Relaxed structures: AuGa5Te8

One point defect at a time was put into AuGa5Te8: Ga vacancy (site 4 of 4); Ga interstitial; Te interstitial. The perfect cell has 56 atoms. Its lattice was held, and the atoms relaxed.

A neutral Ga vacancy (site 4 of 4) in AuGa5Te8 (C2), 56-atom cell, relaxed in r2SCAN:
55
Lattice="-8.4978 0 -8.5702 8.6001 0 -8.5559 -8.549 -11.9531 -0.0072" pbc="T T T"
Te -8.671 -10.377 -14.96
Ga -6.455 -9.002 -15.009
Te -4.406 -4.366 -14.977
Ga -2.204 -2.958 -14.995
Te -2.094 -7.549 -12.995
Te 2.23 -1.596 -12.967
Ga -8.451 -11.889 -12.852
Te -6.319 -7.511 -12.766
Ga -8.532 -6.042 -12.834
Ga 0.064 -5.979 -12.847
Ga -4.188 -5.838 -12.849
Ga -4.229 -0.028 -12.829
Te -2.045 -1.578 -12.674
Te -8.239 -10.334 -10.754
Ga -1.95 -9.046 -10.756
Te -12.85 -10.389 -10.688
Te -4.287 -10.382 -10.692
Te -8.565 -4.418 -10.704
Te -4.033 -4.406 -10.699
Te -0.006 -4.426 -10.674
Ga -6.23 -3.019 -10.695
Ga 2.318 -3.018 -10.685
Ga -10.513 -9.059 -10.639
Te -6.35 -7.57 -8.662
Te 6.465 -1.628 -8.683
Au -16.989 -11.939 -8.621
Au -8.659 -11.935 -8.618
Te 2.134 -7.568 -8.633
Ga -8.521 -6.104 -8.572
Te -2.117 -1.67 -8.622
Ga -4.19 -0.189 -8.584
Ga 4.305 -0.165 -8.581
Te -2.107 -7.742 -8.516
Ga -0.047 -6.156 -8.546
Te 2.156 -1.638 -8.473
Te -10.619 -7.652 -8.433
Te -6.325 -1.707 -8.432
Au -4.218 -5.988 -8.339
Te -12.773 -10.405 -6.462
Te -4.186 -10.426 -6.445
Te -8.667 -10.345 -6.401
Ga -6.473 -8.97 -6.438
Te -0.561 -4.492 -6.426
Te -8.497 -4.403 -6.449
Te -3.495 -4.342 -6.435
Te 2.096 -1.574 -4.383
Ga -8.59 -11.859 -4.255
Te -2.148 -7.647 -4.33
Ga -4.137 -5.851 -4.325
Te -2.069 -1.522 -4.297
Ga -4.177 -0.028 -4.27
Te -6.303 -7.458 -4.22
Te -8.273 -10.296 -2.201
Te -4.039 -4.341 -2.2
Au -4.246 -5.973 -0.044

A neutral Ga vacancy (site 4 of 4) in AuGa5Te8 (C2), 56-atom cell, relaxed in PBEsol:
55
Lattice="-8.364 0 -8.4602 8.4687 0 -8.4499 -8.4164 -11.8105 -0.0051" pbc="T T T"
Te -8.588 -10.251 -14.789
Ga -6.351 -8.906 -14.817
Te -4.397 -4.305 -14.811
Ga -2.186 -2.896 -14.814
Te -2.059 -7.513 -12.874
Te 2.194 -1.616 -12.842
Ga -8.33 -11.758 -12.684
Ga -4.129 -5.8 -12.705
Ga -4.159 -0.036 -12.653
Te -6.235 -7.459 -12.553
Te -2.015 -1.614 -12.441
Te -8.071 -10.202 -10.6
Te -4.28 -10.217 -10.556
Ga -1.914 -8.934 -10.594
Te -8.479 -4.33 -10.561
Te -3.906 -4.339 -10.576
Te -12.706 -10.232 -10.539
Ga -10.352 -8.933 -10.519
Te -0.056 -4.341 -10.542
Ga -6.13 -2.987 -10.541
Ga 2.29 -2.989 -10.539
Te -2.056 -1.717 -8.651
Te 6.372 -1.657 -8.669
Te -6.228 -7.491 -8.593
Te 2.101 -7.5 -8.571
Ga -8.39 -6.02 -8.456
Ga -4.094 -0.193 -8.478
Ga 4.247 -0.145 -8.477
Au -8.311 -0.027 -8.491
Au -0.036 -0.019 -8.487
Ga -0.046 -6.03 -8.406
Te -2.081 -7.658 -8.33
Te -10.465 -7.594 -8.27
Au -4.133 -5.879 -8.274
Te 2.132 -1.665 -8.288
Te -6.216 -1.725 -8.246
Te -12.51 -10.268 -6.372
Te -4.066 -10.276 -6.355
Ga -6.381 -8.87 -6.355
Te -8.339 -4.315 -6.363
Te -0.529 -4.31 -6.352
Te -3.477 -4.147 -6.422
Te -8.596 -10.226 -6.327
Te 2.06 -1.594 -4.364
Te -2.125 -7.552 -4.343
Ga -4.089 -5.728 -4.349
Ga -8.453 -11.725 -4.179
Ga -8.407 -5.918 -4.239
Ga -0.038 -5.928 -4.247
Ga -4.109 -0.046 -4.202
Te -6.193 -7.395 -4.121
Te -2.029 -1.57 -4.092
Te -3.921 -4.286 -2.169
Te -8.085 -10.161 -2.135
Au -4.186 -5.913 -0.048

A neutral Ga interstitial in AuGa5Te8 (C2), 56-atom cell, relaxed in r2SCAN:
57
Lattice="-8.4978 0 -8.5702 8.6001 0 -8.5559 -8.549 -11.9531 -0.0072" pbc="T T T"
Ga -6.454 -9.045 -15.107
Te -8.681 -10.364 -14.971
Te -4.364 -4.318 -14.977
Ga -2.127 -2.99 -14.973
Te -2.067 -7.56 -13.007
Te 2.106 -1.602 -12.973
Te -6.342 -7.487 -12.909
Ga -4.161 -5.851 -12.914
Ga -8.467 -11.814 -12.831
Ga -4.191 -0.039 -12.831
Te -1.994 -1.561 -12.703
Te -4.011 -4.319 -10.762
Te -4.184 -10.564 -10.675
Te -12.807 -10.402 -10.685
Te -8.257 -10.285 -10.746
Ga -10.51 -8.981 -10.711
Ga -1.917 -9.035 -10.724
Te -8.558 -4.428 -10.705
Te -0.002 -4.438 -10.693
Ga -6.272 -2.999 -10.698
Ga 2.29 -3.017 -10.695
Ga -4.484 -7.52 -10.52
Te 2.187 -7.647 -8.736
Te -2.088 -1.655 -8.712
Te 6.473 -1.705 -8.664
Au -8.5 -11.918 -8.601
Ga -8.614 -6.061 -8.566
Ga 0.089 -6.108 -8.583
Au 4.317 -5.962 -8.556
Ga -4.222 -0.166 -8.586
Au -8.496 -0.022 -8.582
Te -10.656 -7.658 -8.457
Te -6.455 -7.56 -8.461
Au -4.082 -5.879 -8.47
Te -6.347 -1.678 -8.452
Ga 4.317 -0.263 -8.519
Te -2.009 -7.685 -8.422
Te 2.15 -1.696 -8.445
Te -12.738 -10.425 -6.484
Te -4.168 -10.444 -6.461
Te -8.446 -4.405 -6.462
Te 0.103 -4.397 -6.497
Ga -2.173 -2.981 -6.467
Te -8.712 -10.357 -6.384
Ga -6.468 -9.072 -6.308
Te -4.423 -4.296 -6.34
Te -2.204 -7.558 -4.419
Te 2.115 -1.585 -4.401
Ga -8.523 -11.863 -4.285
Ga -8.49 -6.009 -4.309
Ga -0.05 -5.972 -4.345
Ga -4.247 -5.854 -4.265
Ga -4.265 -0.113 -4.342
Te -2.037 -1.604 -4.183
Te -6.308 -7.555 -4.11
Te -8.286 -10.364 -2.184
Te -4.074 -4.345 -2.172

A neutral Ga interstitial in AuGa5Te8 (C2), 56-atom cell, relaxed in PBEsol:
57
Lattice="-8.364 0 -8.4602 8.4687 0 -8.4499 -8.4164 -11.8105 -0.0051" pbc="T T T"
Ga -6.351 -8.928 -14.904
Te -8.599 -10.215 -14.782
Te -4.363 -4.206 -14.81
Ga -2.085 -2.949 -14.791
Te -2.013 -7.51 -12.995
Te 2.065 -1.635 -12.874
Ga -4.053 -5.766 -12.787
Ga -8.332 -11.671 -12.652
Te -6.208 -7.423 -12.681
Ga -4.133 -0.043 -12.663
Te -1.968 -1.579 -12.485
Te -12.663 -10.242 -10.551
Te -8.043 -10.125 -10.595
Ga -10.331 -8.852 -10.561
Ga -1.906 -8.888 -10.583
Te -8.504 -4.355 -10.57
Te -0.073 -4.371 -10.562
Te -3.886 -4.257 -10.596
Ga -6.184 -2.986 -10.563
Ga 2.246 -3.002 -10.564
Te -4.2 -10.44 -10.545
Ga -4.242 -7.381 -10.428
Te 2.169 -7.574 -8.671
Te -2.035 -1.664 -8.661
Te 6.404 -1.71 -8.615
Au -8.371 -11.763 -8.497
Ga 0.078 -6.033 -8.454
Ga -4.163 -0.171 -8.487
Te -6.348 -7.526 -8.446
Ga -8.478 -5.989 -8.437
Au 4.253 -5.877 -8.44
Ga 4.236 -0.291 -8.428
Te -10.511 -7.592 -8.253
Au -4.088 -5.83 -8.327
Te -6.278 -1.685 -8.3
Te 2.077 -1.724 -8.286
Te -1.998 -7.6 -8.178
Te -12.5 -10.294 -6.381
Te -4.065 -10.312 -6.388
Te -8.24 -4.306 -6.374
Te 0.175 -4.303 -6.399
Ga -2.135 -2.949 -6.389
Te -8.628 -10.207 -6.314
Te -4.422 -4.202 -6.26
Ga -6.364 -8.946 -6.235
Te -2.17 -7.515 -4.446
Te 2.073 -1.602 -4.398
Ga -8.357 -5.945 -4.266
Ga -0.046 -5.918 -4.293
Ga -4.212 -0.139 -4.275
Ga -8.393 -11.704 -4.211
Ga -4.163 -5.781 -4.214
Te -2.009 -1.621 -4.075
Te -6.199 -7.489 -4.005
Te -8.093 -10.181 -2.14
Te -3.947 -4.269 -2.127
Au -8.418 -11.798 -0.027

A neutral Te interstitial in AuGa5Te8 (C2), 56-atom cell, relaxed in r2SCAN:
57
Lattice="-8.4978 0 -8.5702 8.6001 0 -8.5559 -8.549 -11.9531 -0.0072" pbc="T T T"
Te -8.694 -10.304 -14.887
Ga -6.473 -8.937 -14.942
Te -4.278 -4.426 -14.895
Ga -2.066 -3.051 -14.936
Ga -8.485 -11.908 -12.862
Te 2.169 -1.621 -12.941
Ga -4.219 -0.06 -12.788
Ga 4.306 -0.042 -12.768
Te -6.425 -7.48 -12.679
Te -2.033 -1.611 -12.664
Ga -4.447 -5.705 -12.642
Te -2.662 -7.148 -11.348
Te -8.247 -10.379 -10.797
Te -0.05 -4.596 -10.793
Te -12.78 -10.385 -10.678
Ga -10.457 -8.992 -10.72
Te -8.682 -4.388 -10.67
Ga 2.225 -3.166 -10.715
Te -4.292 -4.109 -10.583
Te -4.388 -10.581 -10.489
Ga -6.495 -2.795 -10.547
Ga -2.014 -9.552 -9.86
Au -0.368 -11.515 -8.788
Au 0.075 -0.213 -8.801
Te -6.362 -7.623 -8.707
Te 2.145 -7.638 -8.633
Ga -8.49 -6.101 -8.578
Au -12.775 -6.008 -8.561
Au -4.166 -5.964 -8.575
Te 6.414 -1.662 -8.608
Te -2.228 -1.63 -8.647
Te -10.608 -7.652 -8.503
Ga -0.01 -6.166 -8.529
Ga 4.15 -0.391 -8.478
Ga -4.325 -0.076 -8.493
Te 2.087 -1.943 -8.412
Te -6.633 -1.299 -8.418
Te -2.108 -7.646 -7.972
Te -8.559 -10.504 -6.628
Te -8.269 -4.274 -6.587
Te -4.198 -10.542 -6.454
Ga -6.428 -9.008 -6.476
Te 0.079 -4.391 -6.431
Te -4.407 -4.338 -6.369
Ga -2.212 -2.964 -6.406
Te -12.759 -10.346 -6.339
Te -10.075 -7.71 -5.16
Ga -8.282 -5.996 -4.529
Ga -8.575 -11.778 -4.391
Te -2.122 -7.543 -4.386
Ga -0.039 -5.935 -4.272
Ga -4.147 -5.844 -4.277
Te 2.054 -1.539 -4.343
Te -6.161 -7.545 -4.224
Te -2.079 -1.527 -4.124
Te -8.338 -10.086 -2.415
Te -4.079 -4.374 -2.152

A neutral Te interstitial in AuGa5Te8 (C2), 56-atom cell, relaxed in PBEsol:
57
Lattice="-8.364 0 -8.4602 8.4687 0 -8.4499 -8.4164 -11.8105 -0.0051" pbc="T T T"
Ga -6.325 -8.836 -14.765
Te -4.316 -4.218 -14.776
Ga -2.041 -2.962 -14.797
Te -8.58 -10.157 -14.703
Te 2.116 -1.646 -12.865
Ga -8.345 -11.763 -12.677
Ga -8.308 -5.91 -12.667
Ga -4.041 -5.754 -12.679
Ga -4.159 -0.057 -12.637
Ga 4.244 -0.068 -12.61
Te -6.145 -7.427 -12.503
Te -1.992 -1.622 -12.471
Te -2.548 -7.152 -10.812
Te -8.024 -10.203 -10.639
Te -0.151 -4.534 -10.615
Te -8.57 -4.324 -10.555
Ga 2.126 -3.109 -10.603
Te -12.63 -10.224 -10.535
Ga -10.286 -8.901 -10.532
Te -4.12 -4.107 -10.537
Ga -6.345 -2.801 -10.502
Te -4.34 -10.421 -10.367
Ga -1.909 -9.579 -9.607
Au -0.291 -11.433 -8.658
Te -6.241 -7.562 -8.667
Te 2.156 -7.58 -8.593
Te -2.17 -1.649 -8.611
Te 6.319 -1.645 -8.608
Au 0.015 -0.087 -8.597
Ga -8.338 -6.01 -8.471
Au -4.063 -5.913 -8.484
Ga 0.007 -6.106 -8.376
Au 4.228 -5.851 -8.435
Ga 4.048 -0.376 -8.396
Ga -4.264 -0.094 -8.414
Te -10.479 -7.521 -8.331
Te 1.975 -1.897 -8.284
Te -6.548 -1.367 -8.312
Te -2.071 -7.605 -7.7
Te -8.616 -10.237 -6.485
Te -8.125 -4.206 -6.476
Te -4.128 -10.382 -6.401
Ga -6.377 -8.894 -6.415
Te -12.498 -10.245 -6.297
Te -4.379 -4.266 -6.35
Te 0.171 -4.317 -6.321
Ga -2.143 -2.934 -6.331
Te -10.28 -7.474 -5.066
Ga -8.293 -5.921 -4.448
Te 2.013 -1.559 -4.408
Ga -8.44 -11.646 -4.319
Te -2.082 -7.478 -4.322
Ga -4.128 -5.768 -4.244
Te -6.159 -7.475 -4.144
Te -2.026 -1.568 -4.022
Te -8.075 -9.96 -2.382
Te -4.008 -4.261 -2.149
